Relaxed crystal structures

Pt5Ag (Pmmn), relaxed in r2SCAN:
{"group": "Pmmn", "origin": 2, "cell": {"a": 2.784, "b": 3.95, "c": 16.991}, "sites": [["Ag", "2a", 0.25, 0.25, 0.0428], ["Pt", "2a", 0.25, 0.25, 0.8684], ["Pt", "2a", 0.25, 0.25, 0.2115], ["Pt", "2a", 0.25, 0.25, 0.7051], ["Pt", "2a", 0.25, 0.25, 0.3771], ["Pt", "2a", 0.25, 0.25, 0.541]]}

Pt5Au (Pmmn), relaxed in r2SCAN:
{"group": "Pmmn", "origin": 2, "cell": {"a": 2.803, "b": 3.949, "c": 16.974}, "sites": [["Au", "2a", 0.25, 0.25, 0.0446], ["Pt", "2a", 0.25, 0.25, 0.8673], ["Pt", "2a", 0.25, 0.25, 0.2137], ["Pt", "2a", 0.25, 0.25, 0.7042], ["Pt", "2a", 0.25, 0.25, 0.3777], ["Pt", "2a", 0.25, 0.25, 0.5409]]}
